Relaxed point defects in Ge2GaTe (P-3m1)

Each is one defect in a periodic cell, named by the atoms that it adds and removes. Nearby atoms may have rearranged, and its site needn't be the most stable one. Unless it was free, the lattice is the bulk crystal's, which may come from another functional.

One Ga vacancy (Ga13Ge28Te14, charge -1), loosely relaxed in r2SCAN+rVV10:
55
Lattice="8.0685 6.9875 0 -2.0171 10.4813 0 0 0 14.9689" pbc="T T T"
Ge -0.001 6.95 1.241
Ge 1.96 10.48 1.203
Ge 4.041 13.91 1.212
Ge 4.016 6.969 1.255
Ge 6.024 10.466 1.259
Ge 6.044 17.409 1.252
Ge 1.939 3.426 1.435
Ge 6.056 5.745 1.972
Ge 3.983 9.329 1.99
Ge 2.016 5.795 2.11
Ge 0.017 9.265 2.065
Ge 2.048 12.784 2.073
Ge 6.077 12.783 2.103
Ge -0.144 2.191 2.246
Ga 6.132 6.009 4.376
Ga 4.123 9.46 4.405
Ga 1.985 5.928 4.549
Ga 0.102 9.503 4.494
Ga 2.111 12.913 4.506
Ga 6.176 12.908 4.553
Te 6.566 8.573 4.865
Te -0.048 11.894 5.481
Te 4.143 4.861 5.685
Te 2.162 8.309 5.715
Te 6.095 15.32 5.69
Te 4.12 11.746 5.758
Te 0.068 4.87 5.891
Te -0.076 2.239 9.194
Te 1.985 5.73 9.234
Te 4.017 9.235 9.208
Te -0.045 9.263 9.216
Te 1.968 12.748 9.235
Te 5.967 5.733 9.298
Te 6.015 12.756 9.253
Ga -0.029 4.561 10.492
Ga 1.987 8.088 10.481
Ga 6.015 8.082 10.535
Ga -0.056 11.599 10.489
Ga 4.003 11.57 10.494
Ga 6.027 15.095 10.519
Ga 3.952 4.559 10.586
Ge -0.023 4.606 12.934
Ge 1.979 8.111 12.915
Ge -0.04 11.623 12.927
Ge 4.005 11.586 12.924
Ge 3.962 4.584 13.033
Ge 6.012 8.109 12.967
Ge 6.025 15.107 12.95
Ge -0.012 6.932 13.748
Ge 1.987 10.44 13.722
Ge 4.029 13.907 13.733
Ge 3.997 6.935 13.766
Ge 6.05 10.434 13.759
Ge 6.044 17.439 13.752
Ge 1.941 3.41 13.875

One Ge vacancy (Ga14Ge27Te14, charge -2), loosely relaxed in r2SCAN+rVV10:
55
Lattice="8.0685 6.9875 0 -2.0171 10.4813 0 0 0 14.9689" pbc="T T T"
Ge 4.014 13.92 1.24
Ge -0.001 6.951 1.298
Ge 4.023 6.999 1.295
Ge 1.937 10.489 1.261
Ge 6.027 10.475 1.336
Ge 6.028 17.438 1.338
Ge 1.915 3.434 1.498
Ge 6.044 5.745 2.01
Ge 3.97 9.356 2.035
Ge 2.038 5.806 2.124
Ge -0.01 9.267 2.105
Ge 2.026 12.799 2.107
Ge 6.049 12.801 2.109
Ga -0.133 2.225 2.225
Ga 6.106 5.992 4.411
Ga 4.127 9.408 4.449
Ga 0.086 9.482 4.539
Ga 2.063 12.872 4.544
Ga 1.989 5.896 4.558
Ga 6.177 12.878 4.55
Te 6.553 8.527 4.932
Te -0.06 11.845 5.579
Te 4.128 4.818 5.721
Te 6.078 15.278 5.714
Te 0.064 4.773 5.829
Te 2.146 8.264 5.75
Te 4.123 11.725 5.761
Te -0.058 2.254 9.255
Te 1.984 5.741 9.287
Te 5.985 5.75 9.345
Te 4.024 9.235 9.251
Te -0.031 9.265 9.271
Te 6.026 12.748 9.296
Te 1.971 12.752 9.285
Ga 2.001 8.095 10.546
Ga 4.007 11.568 10.542
Ga -0.021 4.568 10.571
Ga 3.967 4.57 10.628
Ga 6.029 8.096 10.599
Ga -0.048 11.603 10.561
Ga 6.038 15.088 10.567
Ge -0.023 4.606 13.008
Ge 1.985 8.119 12.976
Ge 6.032 8.122 13.027
Ge -0.05 11.633 12.995
Ge 4.003 11.586 12.965
Ge 6.027 15.113 12.991
Ge 3.961 4.595 13.063
Ge -0.011 6.939 13.803
Ge 4.013 6.945 13.81
Ge 6.036 10.448 13.839
Ge 1.982 10.451 13.779
Ge 4.025 13.911 13.763
Ge 6.048 17.426 13.844
Ge 1.96 3.427 13.952

One Ge vacancy (Ga14Ge27Te14, charge -4), loosely relaxed in r2SCAN+rVV10:
55
Lattice="8.0685 6.9875 0 -2.0171 10.4813 0 0 0 14.9689" pbc="T T T"
Ge 0.001 0.004 0.023
Ge 1.969 3.496 1.243
Ge 4.054 6.959 1.228
Ge -0.001 7.058 1.22
Ge 2.009 10.461 1.221
Ge 6.115 10.492 1.234
Ge 4.018 14.033 1.209
Ge 0.025 2.07 1.817
Ge 6.27 5.959 1.794
Ge -0.185 9.472 1.811
Ge 2.008 5.843 2.001
Ge 4.076 9.315 1.979
Ge 2.039 12.814 1.98
Ge 6.055 12.836 1.981
Ga 6.079 5.903 4.244
Ga 0.009 2.365 4.255
Ga 0.004 9.4 4.255
Ga 2.023 5.898 4.417
Ga 4.06 9.37 4.406
Ga 2.029 12.876 4.404
Ga 6.067 12.896 4.404
Te 6.075 15.242 5.644
Te 0.018 4.702 5.663
Te 4.069 4.742 5.666
Te 2.019 8.244 5.681
Te 6.094 8.201 5.657
Te 0.012 11.71 5.65
Te 4.062 11.714 5.703
Te -0.023 2.222 9.325
Te 1.992 5.75 9.263
Te 6.044 5.755 9.314
Te 4.038 9.219 9.289
Te -0.042 9.264 9.312
Te 1.982 12.724 9.3
Te 6.035 12.758 9.298
Ga 4.03 11.568 10.548
Ga -0.014 4.57 10.561
Ga 4.027 4.59 10.562
Ga 1.993 8.094 10.559
Ga 6.052 8.06 10.717
Ga -0.026 11.564 10.726
Ga 6.042 15.094 10.712
Ge -0.003 4.629 12.985
Ge 4.015 4.652 12.986
Ge 1.975 8.148 12.987
Ge 4.042 11.624 12.964
Ge 6.025 15.411 13.147
Ge 6.246 7.988 13.162
Ge -0.226 11.501 13.177
Ge -0.07 6.976 13.725
Ge 4.046 7.006 13.74
Ge 6.051 10.405 13.739
Ge 1.995 10.505 13.733
Ge 4.088 13.972 13.715
Ge 2.036 3.431 13.75

One Ge vacancy (Ga14Ge27Te14, charge -3, atomic moments summing to 0.7 μB), relaxed in r2SCAN+rVV10:
55
Lattice="8.0685 6.9875 0 -2.0171 10.4813 0 0 0 14.9689" pbc="T T T"
Ge 0.002 0.006 0.028
Ge 1.969 3.514 1.25
Ge 4.047 6.982 1.226
Ge 0.005 7.055 1.218
Ge 2.018 10.467 1.221
Ge 6.107 10.509 1.233
Ge 4.021 14.026 1.2
Ge 6.252 5.954 1.747
Ge 0.018 2.087 1.781
Ge -0.172 9.468 1.782
Ge 2.015 5.854 2.01
Ge 4.079 9.33 1.989
Ge 2.033 12.82 1.972
Ge 6.06 12.846 1.988
Ga 0.014 2.345 4.232
Ga 6.141 5.931 4.214
Ga -0.014 9.423 4.236
Ga 2.031 5.907 4.424
Ga 4.054 9.381 4.415
Ga 2.046 12.871 4.396
Ga 6.067 12.889 4.411
Te 0.025 4.674 5.635
Te 4.125 4.763 5.598
Te 6.1 8.203 5.637
Te 0.013 11.72 5.633
Te 6.088 15.248 5.635
Te 1.992 8.263 5.657
Te 4.064 11.718 5.719
Te 1.987 5.747 9.248
Te -0.035 2.215 9.336
Te 6.042 5.744 9.332
Te 4.061 9.203 9.312
Te -0.05 9.257 9.329
Te 6.026 12.789 9.326
Te 1.925 12.698 9.369
Ga 4.022 11.56 10.543
Ga -0.016 4.576 10.554
Ga 4.008 4.593 10.567
Ga 1.998 8.085 10.551
Ga 6.066 8.039 10.735
Ga 6.037 15.114 10.739
Ga -0.089 11.529 10.756
Ge -0.008 4.62 12.978
Ge 4.022 4.649 12.991
Ge 1.975 8.136 12.977
Ge 4.035 11.613 12.956
Ge 6.244 7.991 13.19
Ge -0.215 11.507 13.225
Ge 6.036 15.395 13.188
Ge -0.057 6.958 13.725
Ge 4.042 7.003 13.738
Ge 6.046 10.407 13.74
Ge 2 10.486 13.733
Ge 4.089 13.955 13.707
Ge 2.033 3.438 13.756

One Te vacancy (Ga14Ge28Te13, charge -2), loosely relaxed in r2SCAN+rVV10:
55
Lattice="8.0685 6.9875 0 -2.0171 10.4813 0 0 0 14.9689" pbc="T T T"
Ge 0.01 0.015 1.172
Ge 2.044 3.507 1.243
Ge -0.004 6.95 1.158
Ge 4.031 7.001 1.208
Ge 2.016 10.478 1.221
Ge 4.038 13.977 1.22
Ge 6.035 10.494 1.271
Ge 0.027 2.331 2.022
Ge 2.034 5.829 2.047
Ge 6.075 5.832 2.011
Ge 0.01 9.287 1.997
Ge 4.04 9.307 2.067
Ge 2.045 12.798 2.058
Ge 6.073 12.816 2.063
Ga 0.022 2.361 4.438
Ga 6.087 5.861 4.444
Ga 0.018 9.329 4.438
Ga 2.034 5.871 4.477
Ga 4.039 9.358 4.494
Ga 2.057 12.853 4.484
Ga 6.089 12.852 4.491
Te 4.076 4.717 5.746
Te 6.09 8.192 5.741
Te 0.026 11.676 5.73
Te 0.043 4.67 5.764
Te 2.027 8.191 5.779
Te 4.081 11.691 5.773
Te 6.083 15.187 5.766
Te 2.09 12.916 9.242
Te 6.108 6.072 9.343
Te 3.899 9.26 9.257
Te -0.084 9.494 9.321
Te 1.806 5.605 9.361
Te 6.145 12.663 9.365
Ga 1.773 1.655 10.408
Ga -0.05 3.571 10.45
Ga 6.236 8.647 10.45
Ga 4.049 4.788 10.477
Ga 1.859 8.083 10.483
Ga 4.011 11.633 10.483
Ga 6.032 15.115 10.466
Ge -0.018 4.491 12.819
Ge 0.021 11.649 12.849
Ge 4.02 4.642 12.922
Ge 1.981 8.118 12.916
Ge 6.03 8.167 12.889
Ge 4.024 11.606 12.928
Ge 6.043 15.123 12.904
Ge -0.012 6.862 13.638
Ge 4.043 6.968 13.708
Ge -1.995 10.483 13.682
Ge 2.002 10.452 13.727
Ge 4.043 13.945 13.722
Ge 2.031 3.449 13.771
Ge 6.048 10.446 13.803

One Te vacancy (Ga14Ge28Te13, charge -1, atomic moments summing to 0.6 μB), loosely relaxed in r2SCAN+rVV10:
55
Lattice="8.0685 6.9875 0 -2.0171 10.4813 0 0 0 14.9689" pbc="T T T"
Ge 0.01 0.014 1.192
Ge 2.037 3.513 1.242
Ge -0.003 6.964 1.174
Ge 4.037 7.011 1.206
Ge 1.999 10.5 1.204
Ge 4.039 13.986 1.216
Ge 6.033 10.503 1.293
Ge 0.024 2.334 2.017
Ge 2.037 5.835 2.03
Ge 6.072 5.835 2.008
Ge 0.014 9.296 2.004
Ge 4.021 9.321 2.043
Ge 2.043 12.814 2.048
Ge 6.07 12.828 2.058
Ga 0.023 2.363 4.435
Ga 6.082 5.868 4.441
Ga 0.013 9.335 4.446
Ga 2.045 5.873 4.463
Ga 4.03 9.36 4.475
Ga 2.049 12.855 4.477
Ga 6.078 12.857 4.484
Te 0.042 4.681 5.734
Te 4.075 4.716 5.737
Te 6.08 8.201 5.718
Te 0.021 11.682 5.727
Te 2.03 8.19 5.762
Te 4.073 11.688 5.756
Te 6.073 15.189 5.755
Te 2.067 12.895 9.21
Te 6.133 6.029 9.34
Te 3.972 9.226 9.27
Te -0.066 9.452 9.277
Te 6.134 12.608 9.343
Te 1.824 5.59 9.359
Ga 1.763 1.588 10.387
Ga -0.037 3.665 10.491
Ga 4.063 4.749 10.478
Ga 1.875 8.068 10.491
Ga 6.246 8.547 10.526
Ga 3.989 11.611 10.489
Ga 6.071 15.078 10.469
Ge -0.008 11.675 12.849
Ge -0.031 4.526 12.866
Ge 4.023 4.647 12.922
Ge 1.979 8.136 12.922
Ge 4.019 11.621 12.928
Ge 6.047 15.124 12.907
Ge 6.042 8.182 12.966
Ge -0.01 6.889 13.657
Ge 4.032 6.973 13.697
Ge -1.992 10.475 13.699
Ge 1.992 10.473 13.705
Ge 4.044 13.956 13.722
Ge 2.026 3.473 13.769
Ge 6.038 10.47 13.824

One interstitial Ge atom (Ga14Ge29Te14, charge -2), loosely relaxed in r2SCAN+rVV10:
57
Lattice="8.0685 6.9875 0 -2.0171 10.4813 0 0 0 14.9689" pbc="T T T"
Ge -0.013 6.926 1.048
Ge 1.982 10.481 1.146
Ge 4.061 13.991 1.096
Ge 1.977 3.481 1.166
Ge 8.03 6.996 1.197
Ge 6 10.488 1.154
Ge 4.013 7.02 1.265
Ge -0.013 9.214 1.85
Ge 2.073 12.843 1.854
Ge -0.068 2.356 1.975
Ge 2 5.8 1.976
Ge 6.044 5.802 2
Ge 4.007 9.345 2.032
Ge 6.065 12.809 1.954
Ga -0.041 9.281 4.245
Ga 1.941 12.831 4.242
Ga -0.058 2.35 4.39
Ga 6.001 5.796 4.43
Ga 1.992 5.858 4.409
Ga 6.031 12.821 4.393
Ga 3.98 9.387 4.461
Ge -0.061 11.611 4.74
Te 3.992 4.609 5.649
Te 3.978 11.745 5.634
Te 6.066 15.181 5.646
Te -0.015 4.674 5.672
Te 1.946 8.187 5.653
Te 6.008 8.17 5.659
Te 0.692 11.537 7.119
Te -0.041 2.258 9.128
Te 1.997 5.765 9.187
Te 6.003 5.797 9.225
Te -0.052 9.228 9.227
Te 3.947 9.302 9.154
Te 6.019 12.774 9.156
Te 2.035 12.938 9.558
Ga -0.037 4.573 10.397
Ga 1.981 8.081 10.473
Ga 6.004 8.171 10.45
Ga -0.064 11.584 10.498
Ga 4.075 11.596 10.495
Ga 6.026 15.091 10.491
Ga 4.02 4.816 10.644
Ge -0.042 4.615 12.812
Ge 2.007 8.135 12.885
Ge 6.008 8.147 12.891
Ge -0.054 11.621 12.915
Ge 4.022 11.625 12.888
Ge 6.016 15.138 12.877
Ge 3.995 4.72 13.023
Ge -0.015 6.932 13.594
Ge 1.983 3.476 13.691
Ge 8.029 6.969 13.724
Ge 2.004 10.459 13.675
Ge 6.032 10.47 13.691
Ge 4.038 13.97 13.653
Ge 4.028 7.023 13.806

One interstitial Ge atom (Ga14Ge29Te14, charge -1, atomic moments summing to 0.6 μB), loosely relaxed in r2SCAN+rVV10:
57
Lattice="8.0685 6.9875 0 -2.0171 10.4813 0 0 0 14.9689" pbc="T T T"
Ge -0.022 6.952 1.082
Ge 5.997 10.493 1.15
Ge 4.046 14 1.11
Ge 1.976 3.493 1.174
Ge 4.011 7.016 1.236
Ge 8.027 7.012 1.183
Ge 1.986 10.493 1.157
Ge -0.02 9.253 1.866
Ge 2.062 12.85 1.874
Ge -0.064 2.361 1.974
Ge 2 5.811 1.965
Ge 6.045 5.821 1.987
Ge 4.01 9.34 2.013
Ge 6.052 12.814 1.951
Ga 0.004 9.363 4.264
Ga 2.049 12.891 4.264
Ga -0.041 2.387 4.398
Ga 2.009 5.874 4.385
Ga 6.042 5.864 4.413
Ga 4.011 9.392 4.44
Ga 6.065 12.88 4.384
Ge 0.014 11.732 4.771
Te 4.034 4.679 5.636
Te 1.98 8.191 5.631
Te 4.045 11.756 5.627
Te 6.089 15.232 5.636
Te -0.001 4.716 5.661
Te 6.04 8.209 5.673
Te 0.657 11.26 7.149
Te -0.061 2.254 9.142
Te 3.939 9.27 9.133
Te 1.973 5.753 9.188
Te 5.984 5.769 9.202
Te 5.993 12.739 9.159
Te -0.086 9.167 9.386
Te 1.977 12.876 9.428
Ga -0.052 4.567 10.426
Ga 5.984 8.136 10.437
Ga 2.025 8.046 10.501
Ga -0.096 11.591 10.524
Ga 4.027 11.568 10.462
Ga 5.928 15.022 10.515
Ga 3.991 4.751 10.585
Ge -0.052 4.617 12.838
Ge 2.003 8.125 12.907
Ge 6 8.143 12.871
Ge -0.053 11.629 12.932
Ge 4.002 11.627 12.871
Ge 6.008 15.13 12.896
Ge 3.993 4.687 12.98
Ge -0.022 6.934 13.623
Ge 1.979 3.477 13.7
Ge 8.022 6.972 13.708
Ge 2.001 10.457 13.682
Ge 6.016 10.463 13.681
Ge 4.029 13.958 13.662
Ge 4.027 6.997 13.769

One interstitial Te atom (Ga14Ge28Te15, charge +2), relaxed in r2SCAN+rVV10:
57
Lattice="8.0685 6.9875 0 -2.0171 10.4813 0 0 0 14.9689" pbc="T T T"
Ge 0.022 6.991 1.14
Ge 2.016 3.537 1.197
Ge 4.039 7.016 1.227
Ge 2.026 10.49 1.19
Ge 6.071 10.5 1.242
Ge 4.062 14.011 1.162
Ge 8.037 6.965 1.281
Ge 0.023 9.292 1.95
Ge 2.056 12.84 1.876
Ge 0.036 2.327 1.985
Ge 6.039 5.818 2.048
Ge 2.036 5.854 2.003
Ge 4.06 9.333 1.987
Ge 6.086 12.838 1.962
Ga 2.108 12.981 4.267
Ga -0.144 2.511 4.399
Ga 2.064 5.919 4.431
Ga 0.047 9.203 4.355
Ga 4.06 9.306 4.405
Ga 6.183 12.974 4.393
Ga 6.064 5.886 4.456
Te -0.018 11.688 5.308
Te 4.138 11.71 5.507
Te 4.063 4.728 5.696
Te 0.05 4.767 5.725
Te 2.064 8.236 5.747
Te 6.068 8.217 5.737
Te 6.088 15.235 5.737
Te 1.829 12.056 7.558
Te -0.012 2.257 9.189
Te 1.99 5.775 9.174
Te 6.023 5.765 9.175
Te -0.046 9.292 9.191
Te 4.025 9.265 9.205
Te 6.021 12.753 9.17
Te 1.95 12.772 10.207
Ga -0.014 4.603 10.444
Ga 1.98 8.118 10.45
Ga 6.045 8.094 10.484
Ga 6.028 15.086 10.456
Ga 4.013 4.92 10.605
Ga 4.262 11.461 10.626
Ga -0.324 11.42 10.705
Ge -0.013 4.644 12.874
Ge 2.001 8.135 12.885
Ge 6.053 8.126 12.93
Ge 6.055 15.132 12.885
Ge 4.026 4.693 13.009
Ge 4.074 11.61 13.042
Ge -0.09 11.598 13.083
Ge 2 3.493 13.713
Ge 0.004 6.956 13.658
Ge 2.018 10.441 13.707
Ge 6.109 10.439 13.747
Ge 4.071 13.975 13.687
Ge 4.035 7.015 13.752
Ge 6 17.402 13.821

One interstitial Te atom (Ga14Ge28Te15, charge -2), loosely relaxed in r2SCAN+rVV10:
57
Lattice="8.0685 6.9875 0 -2.0171 10.4813 0 0 0 14.9689" pbc="T T T"
Ge 5.951 10.509 1.033
Ge 5.997 17.352 1.044
Ge 0.025 6.988 1.24
Ge 4.025 6.974 1.225
Ge 2.013 10.438 1.221
Ge 2.064 3.491 1.307
Ge 4.049 13.954 1.292
Ge -0.06 2.275 1.5
Ge -0.029 9.343 2.017
Ge 6.116 12.763 2.031
Ge 2.05 5.83 2.121
Ge 6.045 5.813 2.099
Ge 4.058 9.286 2.057
Ge 2.058 12.737 2.091
Te 7.163 8.783 3.875
Ga 1.403 3.06 4.2
Ga 4.303 9.272 4.526
Ga -0.009 9.441 4.459
Ga 2.128 12.692 4.542
Ga 6.275 12.766 4.474
Ga 2.122 5.902 4.589
Ga 6.076 5.943 4.569
Te 4.127 4.541 5.746
Te 2.046 8.292 5.653
Te 4.278 11.634 5.715
Te 6.102 15.168 5.655
Te 0.15 4.879 6.001
Te 0.271 11.546 6.005
Te 5.552 7.798 6.392
Te -0.076 2.239 9.232
Te 1.983 5.741 9.223
Te 5.98 5.696 9.205
Te -0.075 9.212 9.223
Te 3.914 9.275 9.224
Te 5.987 12.703 9.161
Te 1.913 12.758 9.174
Ga 5.951 8.055 10.448
Ga 3.938 11.613 10.448
Ga -0.046 4.589 10.482
Ga 3.997 4.554 10.517
Ga 1.95 8.066 10.5
Ga -0.052 11.557 10.493
Ga 5.985 15.003 10.467
Ge -0.018 4.615 12.91
Ge 4.012 4.611 12.928
Ge 1.982 8.107 12.92
Ge 5.993 8.1 12.867
Ge -0.039 11.61 12.922
Ge 3.941 11.647 12.859
Ge 6.011 15.025 12.877
Ge 5.973 10.466 13.582
Ge 6.014 17.352 13.597
Ge -0.001 6.931 13.749
Ge 4.014 6.934 13.738
Ge 1.997 10.43 13.729
Ge 2.02 3.452 13.775
Ge 4.015 13.925 13.785

One interstitial Te atom (Ga14Ge28Te15, charge -1, atomic moments summing to 0.6 μB), loosely relaxed in r2SCAN+rVV10:
57
Lattice="8.0685 6.9875 0 -2.0171 10.4813 0 0 0 14.9689" pbc="T T T"
Ge 5.964 10.508 1.049
Ge 6.009 17.367 1.046
Ge 0.008 6.985 1.228
Ge 4.033 6.973 1.215
Ge 2.022 10.433 1.204
Ge 2.071 3.503 1.26
Ge 4.041 13.967 1.271
Ge -0.032 2.288 1.517
Ge -0.024 9.336 1.985
Ge 2.06 12.734 2.046
Ge 6.096 12.771 2.014
Ge 2.042 5.833 2.089
Ge 6.047 5.819 2.088
Ge 4.057 9.283 2.057
Te 7.093 8.776 3.876
Ga 1.184 3.012 4.368
Ga -0.051 9.403 4.408
Ga 6.237 12.797 4.448
Ga 2.115 5.946 4.539
Ga 4.222 9.3 4.534
Ga 2.193 12.721 4.469
Ga 6.044 5.937 4.56
Te 4.083 4.548 5.7
Te 1.998 8.315 5.658
Te 4.267 11.66 5.724
Te 6.07 15.18 5.663
Te 0.279 11.58 5.873
Te 0.142 4.905 5.963
Te 5.511 7.814 6.364
Te -0.043 2.226 9.231
Te 2.016 5.737 9.25
Te 6.017 5.695 9.238
Te 1.946 12.737 9.215
Te 6.02 12.683 9.203
Te -0.054 9.214 9.259
Te 3.944 9.257 9.27
Ga -0.006 4.564 10.497
Ga 4.026 4.55 10.528
Ga 1.968 8.057 10.526
Ga 5.993 8.05 10.474
Ga -0.032 11.559 10.515
Ga 3.973 11.596 10.484
Ga 6.017 14.99 10.49
Ge -0.013 4.61 12.919
Ge 4.024 4.613 12.933
Ge 1.987 8.093 12.933
Ge 6.006 8.096 12.884
Ge -0.026 11.599 12.934
Ge 3.954 11.635 12.881
Ge 6.025 15.025 12.887
Ge 5.986 10.455 13.602
Ge 6.024 17.351 13.606
Ge 4.023 6.933 13.737
Ge 2.005 10.416 13.725
Ge 2.033 3.452 13.752
Ge 0 6.923 13.751
Ge 4.023 13.923 13.773

Ga in place of one Te atom (Ga15Ge28Te13, charge +1), loosely relaxed in r2SCAN+rVV10:
56
Lattice="8.0685 6.9875 0 -2.0171 10.4813 0 0 0 14.9689" pbc="T T T"
Ge 2.019 3.472 1.221
Ge -0.009 6.97 1.245
Ge 4.019 6.96 1.222
Ge 8.061 6.983 1.179
Ge 2.016 10.462 1.236
Ge 6.043 10.453 1.223
Ge 4.038 13.959 1.229
Ge 0.016 2.31 2.003
Ge 2.02 5.794 2.024
Ge 6.068 5.811 1.992
Ge 0 9.307 1.995
Ge 4.042 9.285 2.016
Ge 2.036 12.793 2.014
Ge 6.064 12.775 2.013
Ga 0.008 2.336 4.436
Ga 6.078 5.836 4.43
Ga 0.024 9.332 4.442
Ga 2.03 5.832 4.462
Ga 4.054 9.329 4.458
Ga 2.04 12.833 4.456
Ga 6.087 12.82 4.461
Te 0.033 4.656 5.739
Te 4.071 4.685 5.711
Te 2.037 8.171 5.714
Te 6.081 8.163 5.713
Te 0.022 11.668 5.706
Te 4.064 11.669 5.707
Te 6.086 15.16 5.704
Te 6.015 5.782 9.206
Te 3.921 9.306 9.211
Te 2.068 12.793 9.214
Te 2.016 5.81 9.297
Te -0.043 9.281 9.252
Te 6.054 12.794 9.309
Ga -0.031 2.279 9.826
Ga 6.006 8.18 10.357
Ga 0.004 11.706 10.387
Ga 0.012 4.632 10.523
Ga 4.053 4.634 10.493
Ga 1.964 8.163 10.508
Ga 4.04 11.617 10.497
Ga 6.01 15.168 10.492
Ge 5.993 8.12 12.839
Ge 4.016 4.626 12.934
Ge 0.004 11.612 12.867
Ge 4.026 11.61 12.944
Ge 6.022 15.132 12.942
Ge -0.015 4.643 12.989
Ge 1.999 8.127 12.954
Ge 2.022 3.45 13.724
Ge 4.028 6.949 13.726
Ge -0.016 6.978 13.721
Ge 8.057 6.999 13.67
Ge 6.051 10.427 13.719
Ge 2.013 10.463 13.721
Ge 4.035 13.941 13.717

Ge in place of one Ga atom (Ga13Ge29Te14, charge -1), relaxed in r2SCAN+rVV10:
56
Lattice="8.0685 6.9875 0 -2.0171 10.4813 0 0 0 14.9689" pbc="T T T"
Ge 2.005 3.484 1.213
Ge 0 6.983 1.217
Ge 4.02 6.974 1.233
Ge 8.063 6.985 1.196
Ge 2.013 10.476 1.218
Ge 6.055 10.468 1.202
Ge 4.041 13.967 1.237
Ge 0.008 2.313 2.037
Ge 6.069 5.821 2.028
Ge 0.004 9.313 2.024
Ge 4.052 9.305 2.028
Ge 2.026 12.8 2.031
Ge 6.081 12.786 2.041
Ge 2.017 5.8 2.054
Ga 2.022 5.851 4.497
Ga 6.081 5.882 4.464
Ga 0.014 9.378 4.46
Ga 4.029 9.368 4.462
Ga 6.128 12.818 4.484
Ga 2.063 12.853 4.467
Ge 0.056 2.426 4.612
Te 4.082 4.702 5.721
Te 2.026 8.203 5.73
Te 4.093 11.702 5.733
Te 6.081 15.186 5.718
Te 5.985 8.198 5.793
Te 0.177 11.641 5.845
Te 0.054 4.87 5.962
Te -0.046 2.291 9.222
Te 1.993 5.786 9.202
Te 6.019 5.791 9.192
Te -0.028 9.28 9.217
Te 3.99 9.281 9.207
Te 1.959 12.796 9.19
Te 6.014 12.781 9.207
Ga -0.021 4.637 10.476
Ga 4.02 4.633 10.491
Ga 1.996 8.111 10.487
Ga 6.01 8.117 10.491
Ga -0.023 11.617 10.483
Ga 3.989 11.627 10.465
Ga 6.021 15.114 10.481
Ge 4.03 4.648 12.924
Ge -0.017 4.653 12.91
Ge 2.003 8.146 12.918
Ge 6.027 8.146 12.924
Ge -0.019 11.642 12.913
Ge 4.009 11.643 12.899
Ge 6.031 15.133 12.913
Ge 2.019 3.487 13.723
Ge 0 6.977 13.725
Ge 4.03 6.974 13.742
Ge 2.014 10.473 13.726
Ge 6.044 10.48 13.715
Ge 4.04 13.96 13.742
Ge 6.049 17.457 13.719

Te in place of one Ga atom (Ga13Ge28Te15, charge +1), loosely relaxed in r2SCAN+rVV10:
56
Lattice="8.0685 6.9875 0 -2.0171 10.4813 0 0 0 14.9689" pbc="T T T"
Ge 6.047 17.32 1.125
Ge 2.044 3.501 1.214
Ge 0.004 6.959 1.218
Ge 3.988 6.959 1.249
Ge 2.009 10.478 1.2
Ge 6.021 10.508 1.209
Ge 4.056 13.937 1.242
Ge 0.007 2.203 1.723
Ge 6.034 5.795 1.999
Ge 0.035 9.283 2.011
Ge 4.039 9.306 1.999
Ge 2.041 12.788 2.029
Ge 1.989 5.794 2.122
Ge 6.1 12.803 2.118
Te 0.057 2.533 4.344
Ga 6.061 5.908 4.412
Ga 0.027 9.344 4.435
Ga 4.01 9.532 4.406
Ga 2.117 12.961 4.452
Ga 1.945 5.93 4.577
Ga 6.161 12.941 4.574
Te 4.061 4.801 5.74
Te 2.109 8.323 5.74
Te 6.011 8.29 5.697
Te 0.146 11.685 5.746
Te 6.038 15.335 5.747
Te 4.085 11.791 5.779
Te 0.027 5.311 6.26
Te -0.045 2.234 9.235
Te 6.015 5.751 9.243
Te -0.027 9.238 9.216
Te 4.018 9.224 9.223
Te 1.974 12.726 9.227
Te 6.001 12.722 9.238
Te 2.011 5.731 9.258
Ga -0.023 4.57 10.486
Ga 4.033 4.568 10.525
Ga 1.997 8.087 10.488
Ga 6.023 8.074 10.532
Ga -0.028 11.563 10.492
Ga 3.999 11.559 10.491
Ga 6.03 15.054 10.472
Ge -0.014 4.626 12.911
Ge 1.994 8.119 12.918
Ge -0.021 11.607 12.916
Ge 4.009 11.607 12.923
Ge 6.04 15.075 12.891
Ge 4.033 4.615 12.954
Ge 6.015 8.111 12.96
Ge 2.013 3.45 13.717
Ge 0.002 6.94 13.727
Ge 2.007 10.441 13.717
Ge 6.054 10.451 13.715
Ge 4.052 13.922 13.745
Ge 6.047 17.392 13.663
Ge 4.006 6.94 13.755

Te in place of one Ga atom (Ga13Ge28Te15, charge -1), loosely relaxed in r2SCAN+rVV10:
56
Lattice="8.0685 6.9875 0 -2.0171 10.4813 0 0 0 14.9689" pbc="T T T"
Ge 2.087 3.518 1.09
Ge 6.037 17.348 1.147
Ge 0.019 6.946 1.212
Ge 2.048 10.452 1.243
Ge 6.074 10.462 1.197
Ge 4.016 6.957 1.253
Ge 4.071 13.954 1.307
Ge 0.11 2.236 1.694
Ge 0.023 9.274 1.991
Ge 2.033 12.783 2.019
Ge 2.013 5.775 2.109
Ge 6.045 5.817 2.102
Ge 4.096 9.282 2.069
Ge 6.126 12.761 2.11
Te 0.354 2.839 4.19
Ga -0.039 9.288 4.404
Ga 2.071 12.854 4.442
Ga 5.975 6.023 4.538
Ga 4.13 9.356 4.508
Ga 1.888 5.78 4.589
Ga 6.161 12.87 4.576
Te 0.028 11.659 5.637
Te 4.017 4.656 5.714
Te 2.035 8.302 5.661
Te 4.087 11.721 5.717
Te 5.981 15.274 5.687
Te 5.802 8.115 6.038
Te -0.034 5.268 6.323
Te -0.051 2.264 9.222
Te 2.008 5.767 9.246
Te 6.026 5.778 9.165
Te -0.052 9.249 9.21
Te 3.967 9.295 9.244
Te 1.962 12.75 9.227
Te 5.958 12.76 9.226
Ga -0.048 4.612 10.455
Ga 4.064 4.613 10.483
Ga 1.977 8.111 10.501
Ga 5.994 8.093 10.485
Ga -0.042 11.575 10.497
Ga 3.977 11.605 10.538
Ga 5.991 15.085 10.484
Ge -0.005 4.64 12.876
Ge 4.093 4.652 12.898
Ge 2.006 8.129 12.927
Ge 6.022 8.129 12.919
Ge -0.001 11.621 12.92
Ge 6.046 15.1 12.903
Ge 4.017 11.64 12.96
Ge 2.072 3.5 13.623
Ge 0.012 6.944 13.724
Ge 6.066 10.463 13.711
Ge 6.048 17.419 13.682
Ge 4.031 6.955 13.757
Ge 2.026 10.445 13.757
Ge 4.071 13.954 13.8
